Relaxed structures: Im-3m W(110) on Fm-3m BaO(100)

9 cells of W(110) on 4 of BaO(100), with [1-1-1] along [011]; the film is strained by +0.8% and −4.9% in the plane and +1.7% along its normal. The learned potential PET-MAD placed the film on the substrate, for up to three pairs of terminations. DFT then relaxed up to 6 Å on each side of the interface, with the rest of the substrate held and the rest of the film rigid, and the same atoms of each slab alone.

The interface (Ba28O28W54), relaxed in r2SCAN+rVV10:
110
Lattice="7.8013 0 0 0 7.8013 0 0 0 44.8" pbc="T T F"
Ba -0.001 3.9 6.77
Ba 3.9 3.9 6.77
Ba -0.001 7.8 6.77
Ba 3.9 7.8 6.77
O 1.946 1.942 6.908
O 5.846 1.942 6.908
O 1.946 5.843 6.908
O 5.846 5.843 6.908
O 3.893 0.004 9.441
O 7.794 0.004 9.441
O 3.893 3.905 9.441
O 7.794 3.905 9.441
Ba 1.953 1.954 9.5
Ba 5.854 1.954 9.5
Ba 1.953 5.855 9.5
Ba 5.854 5.855 9.5
Ba 0 0 12.28
Ba 3.901 0 12.28
O 1.95 1.95 12.28
O 5.851 1.95 12.28
Ba 0 3.901 12.28
Ba 3.901 3.901 12.28
O 1.95 5.851 12.28
O 5.851 5.851 12.28
O 0 0 15.038
O 3.901 0 15.038
Ba 1.95 1.95 15.038
Ba 5.851 1.95 15.038
O 0 3.901 15.038
O 3.901 3.901 15.038
Ba 1.95 5.851 15.038
Ba 5.851 5.851 15.038
Ba 0 0 17.796
Ba 3.901 0 17.796
O 1.95 1.95 17.796
O 5.851 1.95 17.796
Ba 0 3.901 17.796
Ba 3.901 3.901 17.796
O 1.95 5.851 17.796
O 5.851 5.851 17.796
Ba 5.85 1.949 20.516
Ba 1.946 5.848 20.476
Ba 1.951 1.951 20.566
O 0.035 3.934 20.612
O 3.869 3.955 20.61
Ba 5.852 5.851 20.592
O 3.857 7.75 20.627
O 0.039 7.765 20.613
O 2.012 1.99 23.049
O 5.848 1.946 23.052
O 5.922 5.868 23.104
Ba 3.957 0.126 23.432
Ba 7.7 0.067 23.411
Ba 3.992 3.824 23.407
Ba 7.741 3.785 23.431
O 1.942 5.843 24.353
W 1.936 5.841 26.185
W 1.084 0.644 26.907
W 3.663 0.626 26.924
W 6.276 0.641 26.913
W 2.783 3.232 26.904
W 5.393 3.237 26.912
W 0.205 3.251 26.923
W 4.523 5.836 26.88
W 7.146 5.842 26.873
W 1.934 1.939 29.103
W 4.533 1.942 29.102
W 7.135 1.936 29.102
W 6.27 4.541 29.092
W 1.071 4.554 29.096
W 3.647 4.561 29.072
W 0.22 7.117 29.072
W 2.796 7.124 29.097
W 5.399 7.137 29.093
W 1.065 0.637 31.371
W 3.667 0.635 31.369
W 6.271 0.634 31.365
W 0.2 3.243 31.368
W 2.803 3.24 31.371
W 5.398 3.243 31.365
W 1.934 5.839 31.376
W 4.535 5.838 31.372
W 7.134 5.84 31.372
W 1.934 1.939 33.63
W 4.535 1.939 33.63
W 7.135 1.939 33.63
W 1.067 4.539 33.63
W 3.668 4.539 33.63
W 6.268 4.539 33.63
W 0.2 7.139 33.63
W 2.801 7.139 33.63
W 5.401 7.139 33.63
W 1.069 0.64 35.891
W 3.669 0.64 35.891
W 6.27 0.64 35.891
W 0.202 3.241 35.891
W 2.802 3.241 35.891
W 5.403 3.241 35.891
W 1.935 5.841 35.891
W 4.536 5.841 35.891
W 7.136 5.841 35.891
W 1.935 1.941 38.079
W 4.536 1.941 38.079
W 7.136 1.941 38.079
W 1.069 4.541 38.079
W 3.669 4.541 38.079
W 6.27 4.541 38.079
W 0.202 7.141 38.079
W 2.802 7.141 38.079
W 5.403 7.141 38.079

The strained slab of Im-3m W(110) alone (W54), relaxed in r2SCAN+rVV10:
54
Lattice="7.8013 0 0 0 7.8013 0 0 0 25.6" pbc="T T F"
W 1.071 0.641 7.199
W 3.672 0.641 7.199
W 6.272 0.641 7.199
W 0.204 3.241 7.199
W 2.805 3.242 7.199
W 5.405 3.242 7.199
W 1.938 5.842 7.199
W 4.538 5.842 7.199
W 7.139 5.842 7.199
W 1.938 1.942 9.395
W 4.538 1.942 9.395
W 7.139 1.941 9.395
W 1.071 4.542 9.395
W 3.671 4.542 9.395
W 6.272 4.542 9.395
W 0.204 7.142 9.395
W 2.805 7.143 9.395
W 5.405 7.142 9.395
W 1.071 0.642 11.68
W 3.672 0.642 11.68
W 6.272 0.642 11.68
W 0.204 3.243 11.68
W 2.805 3.243 11.68
W 5.405 3.243 11.68
W 1.938 5.843 11.68
W 4.538 5.843 11.68
W 7.139 5.843 11.68
W 1.938 1.942 13.936
W 4.538 1.942 13.936
W 7.139 1.942 13.936
W 1.071 4.543 13.936
W 3.671 4.543 13.936
W 6.272 4.543 13.936
W 0.204 7.143 13.936
W 2.805 7.143 13.936
W 5.405 7.143 13.936
W 1.072 0.644 16.197
W 3.673 0.644 16.197
W 6.273 0.644 16.197
W 0.206 3.245 16.197
W 2.806 3.245 16.197
W 5.406 3.245 16.197
W 1.939 5.845 16.197
W 4.54 5.845 16.197
W 7.14 5.845 16.197
W 1.939 1.944 18.385
W 4.54 1.944 18.385
W 7.14 1.944 18.385
W 1.072 4.545 18.385
W 3.673 4.545 18.385
W 6.273 4.545 18.385
W 0.206 7.145 18.385
W 2.806 7.145 18.385
W 5.407 7.145 18.385
